Relaxed surfaces of S6Sc2LiZn3 (P3m1)

Miller indices refer to the conventional cell with roughly a = 3.7 Å, c = 18.4 Å. A slab's termination, or an adsorbate's site, needn't be the most stable one. Unless it was free, the lattice is the bulk crystal's, which may come from another functional.

A (0001) slab (1 Li, 6 S, 2 Sc and 3 Zn atoms), relaxed in r2SCAN+rVV10 with the first 5 atoms held:
12
Lattice="3.7283 0 0 -1.8642 3.2288 0 0 0 31.0739" pbc="T T F"
Sc 0 0 11.871
S 1.864 1.076 13.292
Li 0 2.153 14.82
S 0 0 16.461
Zn 1.864 1.076 17.37
S 0 0 7.409
Sc 1.864 1.076 8.629
S 0 2.153 10.33
S 1.864 1.076 19.699
Zn 0 2.153 20.502
S 0 2.153 22.869
Zn 0 0 23.655
